Relaxed structures from a DFT study of gaseous SnH3Ph; name: trihydrido(phenyl)tin

They can include metastable forms and fragments. An ion may have rearranged or come apart. Learned potentials proposed many of the starting structures.

The neutral form of SnH3Ph (6 C, 8 H and 1 Sn atoms, singlet), relaxed in ωB97X-D3(BJ):
15
pbc="F F F"
Sn 1.201 2.241 -0.725
H 0.754 2.672 -2.314
H 0.725 3.472 0.354
H 2.894 2.044 -0.675
C 0.57 -0.779 -0.753
C -0.066 -1.962 -0.372
C -1.042 -1.939 0.627
C -1.379 -0.732 1.241
C -0.74 0.45 0.856
C 0.242 0.442 -0.146
H 1.335 -0.818 -1.537
H 0.202 -2.906 -0.855
H -1.541 -2.865 0.927
H -2.142 -0.709 2.024
H -1.014 1.389 1.349

The cation of SnH3Ph (6 C, 8 H and 1 Sn atoms, charge +1, doublet), relaxed in ωB97X-D3(BJ):
15
pbc="F F F"
Sn 1.108 2.289 -0.867
H 0.051 2.535 -2.159
H 0.944 3.405 0.391
H 2.691 1.911 -1.322
C 0.854 -0.834 -0.477
C 0.039 -1.936 -0.343
C -1.116 -1.848 0.476
C -1.463 -0.646 1.145
C -0.649 0.457 1.012
C 0.421 0.415 0.065
H 1.777 -0.892 -1.064
H 0.288 -2.88 -0.836
H -1.723 -2.744 0.641
H -2.351 -0.613 1.781
H -0.87 1.381 1.557

The anion of SnH3Ph (6 C, 8 H and 1 Sn atoms, charge -1, doublet), relaxed in ωB97X-D3(BJ):
15
pbc="F F F"
Sn 1.448 2.405 -0.069
H 0.779 3.17 -1.503
H 0.238 3.164 1.154
H 2.86 1.525 -0.945
C 0.813 -0.656 -0.605
C 0.126 -1.874 -0.527
C -1.072 -1.959 0.191
C -1.565 -0.816 0.83
C -0.865 0.393 0.744
C 0.336 0.506 0.024
H 1.752 -0.6 -1.169
H 0.526 -2.763 -1.03
H -1.615 -2.909 0.254
H -2.501 -0.87 1.399
H -1.258 1.283 1.252
